Relaxed structures: V3Ir5

In V3Ir5, a fraction x of the V atoms was replaced by Nb. Every composition used one cell of 8 atoms with 3 of these sites, and the atoms and the lattice relaxed.

V3Ir5 (Amm2), relaxed in PBEsol (our DFT code):
{"group": "Amm2", "cell": {"a": 4.313, "b": 5.408, "c": 9.285}, "sites": [["Ir", "2b", 0.5, 0, 0.8348], ["Ir", "4d", 0, 0.2497, 0.2586], ["Ir", "4e", 0.5, 0.2499, 0.5806], ["V", "2a", 0, 0, 0.0007], ["V", "2a", 0, 0, 0.5046], ["V", "2b", 0.5, 0, 0.3316]]}

V3Ir5 (Amm2), relaxed in MS1 (VASP):
{"group": "Amm2", "cell": {"a": 4.311, "b": 5.4, "c": 9.266}, "sites": [["Ir", "2b", 0.5, 0, 0.8346], ["Ir", "4d", 0, 0.2496, 0.7584], ["Ir", "4e", 0.5, 0.2498, 0.5809], ["V", "2a", 0, 0, 0.0013], ["V", "2a", 0, 0, 0.5063], ["V", "2b", 0.5, 0, 0.3292]]}

V3Ir5 (Amm2), relaxed in HSE06 (our DFT code):
{"group": "Amm2", "cell": {"a": 4.303, "b": 5.402, "c": 9.297}, "sites": [["Ir", "2b", 0.5, 0, 0.8355], ["Ir", "4d", 0, 0.2499, 0.2598], ["Ir", "4e", 0.5, 0.2495, 0.0806], ["V", "2a", 0, 0, 0.5064], ["V", "2a", 0, 0, 0.9989], ["V", "2b", 0.5, 0, 0.3286]]}

NbV2Ir5 (Amm2), relaxed in PBEsol (our DFT code):
{"group": "Amm2", "cell": {"a": 4.384, "b": 5.466, "c": 9.401}, "sites": [["Ir", "2b", 0.5, 0, 0.8319], ["Ir", "4d", 0, 0.2498, 0.2582], ["Ir", "4e", 0.5, 0.2441, 0.582], ["Nb", "2a", 0, 0, 0.0037], ["V", "2a", 0, 0, 0.5031], ["V", "2b", 0.5, 0, 0.3309]]}

NbV2Ir5 (Amm2), relaxed in MS1 (VASP):
{"group": "Amm2", "cell": {"a": 4.385, "b": 5.453, "c": 9.383}, "sites": [["Ir", "2b", 0.5, 0, 0.8313], ["Ir", "4d", 0, 0.2498, 0.7579], ["Ir", "4e", 0.5, 0.2444, 0.5825], ["Nb", "2a", 0, 0, 0.0033], ["V", "2a", 0, 0, 0.5057], ["V", "2b", 0.5, 0, 0.329]]}

NbV2Ir5 (Amm2), relaxed in HSE06 (our DFT code):
{"group": "Amm2", "cell": {"a": 4.4, "b": 5.443, "c": 9.415}, "sites": [["Ir", "2b", 0.5, 0, 0.8316], ["Ir", "4d", 0, 0.2497, 0.2592], ["Ir", "4e", 0.5, 0.2453, 0.5824], ["Nb", "2a", 0, 0, 0.0028], ["V", "2a", 0, 0, 0.5087], ["V", "2b", 0.5, 0, 0.3238]]}

Nb2VIr5 (Amm2), spin-polarized, relaxed in PBEsol (our DFT code):
{"group": "Amm2", "cell": {"a": 4.443, "b": 5.52, "c": 9.525}, "sites": [["Ir", "2b", 0.5, 0, 0.8314], ["Ir", "4d", 0, 0.2457, 0.7556], ["Ir", "4e", 0.5, 0.2456, 0.5814], ["Nb", "2a", 0, 0, 0.002], ["Nb", "2b", 0.5, 0, 0.331], ["V", "2a", 0, 0, 0.5116]]}

Nb3Ir5 (Amm2), relaxed in PBEsol (our DFT code):
{"group": "Amm2", "cell": {"a": 4.498, "b": 5.575, "c": 9.64}, "sites": [["Ir", "2b", 0.5, 0, 0.8323], ["Ir", "4d", 0, 0.2451, 0.7581], ["Ir", "4e", 0.5, 0.2499, 0.5826], ["Nb", "2a", 0, 0, 0.002], ["Nb", "2a", 0, 0, 0.5094], ["Nb", "2b", 0.5, 0, 0.325]]}

Nb3Ir5 (Amm2), relaxed in MS1 (VASP):
{"group": "Amm2", "cell": {"a": 4.498, "b": 5.567, "c": 9.625}, "sites": [["Ir", "2b", 0.5, 0, 0.8317], ["Ir", "4d", 0, 0.2446, 0.7582], ["Ir", "4e", 0.5, 0.2497, 0.5829], ["Nb", "2a", 0, 0, 0.002], ["Nb", "2a", 0, 0, 0.5107], ["Nb", "2b", 0.5, 0, 0.3236]]}

Nb3Ir5 (Amm2), relaxed in HSE06 (our DFT code):
{"group": "Amm2", "cell": {"a": 4.51, "b": 5.566, "c": 9.668}, "sites": [["Ir", "2b", 0.5, 0, 0.8324], ["Ir", "4d", 0, 0.2451, 0.7593], ["Ir", "4e", 0.5, 0.2494, 0.0824], ["Nb", "2a", 0, 0, 0.0009], ["Nb", "2a", 0, 0, 0.5131], ["Nb", "2b", 0.5, 0, 0.3204]]}
